Relaxed crystal structures

AlICl6 (P21), relaxed in r2SCAN+D4:
{"group": "P2_1", "cell": {"a": 6.103, "b": 10.968, "c": 7.042, "beta": 97.99}, "sites": [["Al", "2a", 0.087, 0, 0.0199], ["I", "2a", 0.4868, 0.3434, 0.3057], ["Cl", "2a", 0.1869, 0.1259, 0.8226], ["Cl", "2a", 0.1954, 0.8162, 0.9521], ["Cl", "2a", 0.1977, 0.0401, 0.3111], ["Cl", "2a", 0.2066, 0.3862, 0.4921], ["Cl", "2a", 0.2747, 0.492, 0.004], ["Cl", "2a", 0.3032, 0.7164, 0.4724]]}

CICl3 (R3m), relaxed in r2SCAN+D4:
{"group": "R3m", "cell": {"a": 9.41, "c": 6.243}, "sites": [["C", "3a", 0, 0, 0], ["I", "3a", 0, 0, 0.3497], ["Cl", "9b", 0.1025, 0.205, 0.9064]]}

ICl (Pnma), relaxed in r2SCAN+D4:
{"group": "Pnma", "cell": {"a": 4.297, "b": 6.847, "c": 8.997}, "sites": [["I", "4c", 0.101, 0.25, 0.1228], ["Cl", "4c", 0.4149, 0.25, 0.8988]]}

ICl (P63/m), relaxed in r2SCAN+D4:
{"group": "P6_3/m", "cell": {"a": 8.708, "c": 7.263}, "sites": [["I", "6h", 0.4959, 0.6001, 0.25], ["Cl", "6h", 0.812, 0.717, 0.25]]}

ICl (P4/mnc), no spin, relaxed in r2SCAN+D4:
{"group": "P4/mnc", "cell": {"a": 8.987, "c": 7.315}, "sites": [["I", "8h", 0.1421, 0.1935, 0], ["Cl", "8h", 0.4101, 0.2286, 0]]}

ICl (Aem2), relaxed in r2SCAN+D4:
{"group": "Aem2", "cell": {"a": 8.778, "b": 7.243, "c": 4.385}, "sites": [["I", "4c", 0.1329, 0.25, 0], ["Cl", "4c", 0.3571, 0.25, 0.3141]]}

SICl2 (C2/m), relaxed in r2SCAN+rVV10:
{"group": "C2/m", "cell": {"a": 7.134, "b": 6.473, "c": 11.541, "beta": 85.51}, "sites": [["I", "4i", 0.128, 0, 0.0845], ["S", "4i", 0.4448, 0, 0.2571], ["Cl", "8j", 0.3729, 0.2413, 0.3622]]}

CICl4 (I4/mmm), relaxed in r2SCAN+D4:
{"group": "I4/mmm", "cell": {"a": 8.144, "c": 12.699}, "sites": [["C", "4d", 0, 0.5, 0.25], ["I", "4e", 0, 0, 0.105], ["Cl", "16n", 0, 0.3235, 0.3315]]}

ICl (Aem2), relaxed in r2SCAN+rVV10:
{"group": "Aem2", "cell": {"a": 8.702, "b": 7.066, "c": 4.363}, "sites": [["I", "4c", 0.1337, 0.25, 0], ["Cl", "4c", 0.3592, 0.25, 0.3189]]}
